Relaxed surfaces of AcMg2Pd2 (I4/mmm)

Miller indices refer to the conventional cell with roughly a = 4.2 Å, c = 12.4 Å. A slab's termination, or an adsorbate's site, needn't be the most stable one. Unless it was free, the lattice is the bulk crystal's, which may come from another functional.

A (103) slab (3 Ac, 6 Mg and 6 Pd atoms), relaxed in RPBE:
15
Lattice="4.3206 0 0 -2.1603 9.0496 0 0 0 23.3388" pbc="T T F"
Mg 2.155 2.216 7.929
Pd -0.004 8.381 8.277
Ac 2.158 5.932 8.819
Pd -0.004 3.412 9.144
Mg -0.004 0.617 9.35
Mg -0.001 8.153 10.916
Pd 0.001 5.376 11.179
Ac 2.16 2.861 11.669
Pd -0.001 0.346 12.16
Mg 2.161 6.619 12.423
Mg 0.004 5.105 13.989
Pd 0.004 2.31 14.195
Ac 0.003 8.84 14.52
Pd 2.164 6.391 15.062
Mg 2.165 3.507 15.41

A (103) slab with CO added as an adsorbate (6 Ac, 1 C, 12 Mg, 1 O and 12 Pd atoms), relaxed in RPBE with the first 16 atoms held:
32
Lattice="8.6413 0 0 -2.1603 9.0496 0 0 0 23.3388" pbc="T T F"
Mg 2.155 2.216 6.679
Mg 6.476 2.216 6.679
Pd -0.004 8.381 7.027
Pd 4.317 8.381 7.027
Ac 2.158 5.932 7.569
Ac 6.478 5.932 7.569
Pd -0.004 3.412 7.894
Pd 4.316 3.412 7.894
Mg -0.004 0.617 8.1
Mg 4.317 0.617 8.1
Mg -0.001 8.153 9.666
Mg 4.32 8.153 9.666
Pd 0.001 5.376 9.929
Pd 4.321 5.376 9.929
Ac 2.16 2.861 10.419
Ac 6.481 2.861 10.419
Pd -0.002 0.356 10.907
Pd 4.319 0.363 10.922
Mg 2.161 6.627 11.228
Mg 6.475 6.623 11.187
Mg 0.004 5.11 12.748
Mg 4.315 5.114 12.755
Pd -0.004 2.3 12.954
Pd 4.323 2.304 12.966
Ac -0.013 8.835 13.287
Ac 4.332 8.861 13.303
Pd 6.48 6.401 13.821
Pd 2.157 6.367 14.026
Mg 2.154 3.487 14.182
Mg 6.484 3.511 14.166
C 2.148 6.616 15.952
O 2.131 6.787 17.104
